Relaxed crystal structures

LuRh6SiP3 (P-6m2), relaxed in r2SCAN:
{"group": "P-6m2", "cell": {"a": 6.994, "c": 3.649}, "sites": [["Lu", "1a", 0, 0, 0], ["Rh", "3j", 0.5349, 0.4651, 0], ["Rh", "3k", 0.1947, 0.8053, 0.5], ["Si", "1c", "1/3", "2/3", 0], ["P", "3k", 0.8109, 0.1891, 0.5]]}

MoRhP (Pnma), relaxed in r2SCAN:
{"group": "Pnma", "cell": {"a": 5.945, "b": 3.919, "c": 6.979}, "sites": [["Mo", "4c", 0.0332, 0.25, 0.664], ["Rh", "4c", 0.1373, 0.25, 0.0725], ["P", "4c", 0.7486, 0.25, 0.1148]]}

CoRh3P2 (P-4m2), relaxed in r2SCAN:
{"group": "P-4m2", "cell": {"a": 3.833, "c": 5.425}, "sites": [["Co", "1a", 0, 0, 0], ["Rh", "1b", 0.5, 0.5, 0], ["Rh", "1c", 0.5, 0.5, 0.5], ["Rh", "1d", 0, 0, 0.5], ["P", "2g", 0, 0.5, 0.2414]]}

OsRh5P3 (I-4m2), relaxed in r2SCAN:
{"group": "I-4m2", "cell": {"a": 3.903, "c": 16.54}, "sites": [["Os", "2a", 0, 0, 0], ["Rh", "2b", 0, 0, 0.5], ["Rh", "4e", 0, 0, 0.3345], ["Rh", "4e", 0, 0, 0.1684], ["P", "4f", 0, 0.5, 0.0811], ["P", "2d", 0, 0.5, 0.75]]}

Rh4Ir2P (P4/mmm), relaxed in r2SCAN:
{"group": "P4/mmm", "cell": {"a": 3.839, "c": 6.662}, "sites": [["Ir", "1a", 0, 0, 0], ["Ir", "1c", 0.5, 0.5, 0], ["Rh", "4i", 0, 0.5, 0.2901], ["P", "1b", 0, 0, 0.5]]}

Rh4Pt2P (P4/mmm), relaxed in r2SCAN:
{"group": "P4/mmm", "cell": {"a": 3.863, "c": 6.725}, "sites": [["Pt", "1a", 0, 0, 0], ["Pt", "1c", 0.5, 0.5, 0], ["Rh", "4i", 0, 0.5, 0.2983], ["P", "1b", 0, 0, 0.5]]}

Co2Rh4AsP2 (I4mm), relaxed in r2SCAN:
{"group": "I4mm", "cell": {"a": 3.859, "c": 16.332}, "sites": [["As", "2a", 0, 0, 0], ["Co", "4b", 0, 0.5, 0.0785], ["P", "2a", 0, 0, 0.6511], ["Rh", "4b", 0, 0.5, 0.2379], ["P", "2a", 0, 0, 0.3233], ["Rh", "4b", 0, 0.5, 0.4071]]}

Rh6AsP2 (I4/mmm), relaxed in r2SCAN:
{"group": "I4/mmm", "cell": {"a": 3.933, "c": 16.76}, "sites": [["As", "2a", 0, 0, 0], ["Rh", "8g", 0, 0.5, 0.0871], ["Rh", "4d", 0, 0.5, 0.25], ["P", "4e", 0, 0, 0.3321]]}

Rh4Ir2AsP2 (I4mm), relaxed in PBEsol:
{"group": "I4mm", "cell": {"a": 3.929, "c": 16.734}, "sites": [["As", "2a", 0, 0, 0], ["Ir", "4b", 0, 0.5, 0.0884], ["P", "2a", 0, 0, 0.6686], ["Rh", "4b", 0, 0.5, 0.2516], ["P", "2a", 0, 0, 0.3329], ["Rh", "4b", 0, 0.5, 0.4135]]}

CoRh3Ir2P3 (P4/nmm), relaxed in r2SCAN:
{"group": "P4/nmm", "origin": 1, "cell": {"a": 3.874, "c": 16.331}, "sites": [["Co", "2a", 0, 0, 0], ["Ir", "4f", 0, 0, 0.1601], ["Rh", "4f", 0, 0, 0.3309], ["Rh", "2b", 0, 0, 0.5], ["P", "2c", 0, 0.5, 0.0744], ["P", "2c", 0, 0.5, 0.7549], ["P", "2c", 0, 0.5, 0.4154]]}

CoRh3Ir2P3 (Imm2), relaxed in PBEsol:
{"group": "Imm2", "cell": {"a": 3.852, "b": 3.854, "c": 16.327}, "sites": [["Co", "2b", 0, 0.5, 0], ["Rh", "2b", 0, 0.5, 0.1632], ["Rh", "2b", 0, 0.5, 0.3324], ["Ir", "2b", 0, 0.5, 0.4994], ["Ir", "2b", 0, 0.5, 0.6677], ["Rh", "2b", 0, 0.5, 0.8372], ["P", "2a", 0, 0, 0.08], ["P", "2a", 0, 0, 0.75], ["P", "2a", 0, 0, 0.4201]]}

CoRh3Ir2P3 (Pmmm), relaxed in r2SCAN:
{"group": "Pmmm", "cell": {"a": 3.867, "b": 3.864, "c": 16.416}, "sites": [["Co", "2r", 0, 0.5, 0.0794], ["Rh", "2r", 0, 0.5, 0.2443], ["Rh", "2r", 0, 0.5, 0.4151], ["Ir", "2s", 0.5, 0, 0.0822], ["Ir", "2s", 0.5, 0, 0.2488], ["Rh", "2s", 0.5, 0, 0.4166], ["P", "1f", 0.5, 0.5, 0], ["P", "2q", 0, 0, 0.1613], ["P", "2t", 0.5, 0.5, 0.3309], ["P", "1c", 0, 0, 0.5]]}

RuRh5AsP2 (Imm2), relaxed in r2SCAN:
{"group": "Imm2", "cell": {"a": 3.93, "b": 3.936, "c": 16.775}, "sites": [["As", "2a", 0, 0, 0], ["Ru", "2b", 0, 0.5, 0.0864], ["Rh", "2b", 0, 0.5, 0.2498], ["Rh", "2b", 0, 0.5, 0.4122], ["Rh", "2b", 0, 0.5, 0.5854], ["Rh", "2b", 0, 0.5, 0.7475], ["Rh", "2b", 0, 0.5, 0.9106], ["P", "2a", 0, 0, 0.3306], ["P", "2a", 0, 0, 0.6643]]}

Rh6SiAsP (I4mm), relaxed in r2SCAN:
{"group": "I4mm", "cell": {"a": 3.948, "c": 16.815}, "sites": [["As", "2a", 0, 0, 0], ["Rh", "4b", 0, 0.5, 0.085], ["Si", "2a", 0, 0, 0.6673], ["Rh", "4b", 0, 0.5, 0.2508], ["P", "2a", 0, 0, 0.3306], ["Rh", "4b", 0, 0.5, 0.4123]]}

Rh6SiAsP (I4mm), relaxed in PBEsol:
{"group": "I4mm", "cell": {"a": 3.931, "c": 16.74}, "sites": [["As", "2a", 0, 0, 0], ["Rh", "4b", 0, 0.5, 0.0849], ["Si", "2a", 0, 0, 0.6674], ["Rh", "4b", 0, 0.5, 0.251], ["P", "2a", 0, 0, 0.3308], ["Rh", "4b", 0, 0.5, 0.4125]]}

Rh6SiAsP (P3m1), relaxed in r2SCAN:
{"group": "P3m1", "cell": {"a": 3.962, "c": 9.638}, "sites": [["As", "1a", 0, 0, 0], ["Rh", "1a", 0, 0, 0.2556], ["Rh", "1a", 0, 0, 0.7416], ["Si", "1c", "2/3", "1/3", 0.3367], ["Rh", "1c", "2/3", "1/3", 0.0848], ["Rh", "1c", "2/3", "1/3", 0.5869], ["P", "1b", "1/3", "2/3", 0.6627], ["Rh", "1b", "1/3", "2/3", 0.4226], ["Rh", "1b", "1/3", "2/3", 0.9065]]}

Rh6SiAsP (Imm2), relaxed in r2SCAN:
{"group": "Imm2", "cell": {"a": 3.955, "b": 5.597, "c": 11.831}, "sites": [["As", "2a", 0, 0, 0], ["Si", "2a", 0, 0, 0.3333], ["P", "2a", 0, 0, 0.6686], ["Rh", "4d", 0, 0.2561, 0.1684], ["Rh", "4d", 0, 0.2434, 0.5026], ["Rh", "4d", 0, 0.2503, 0.8307]]}
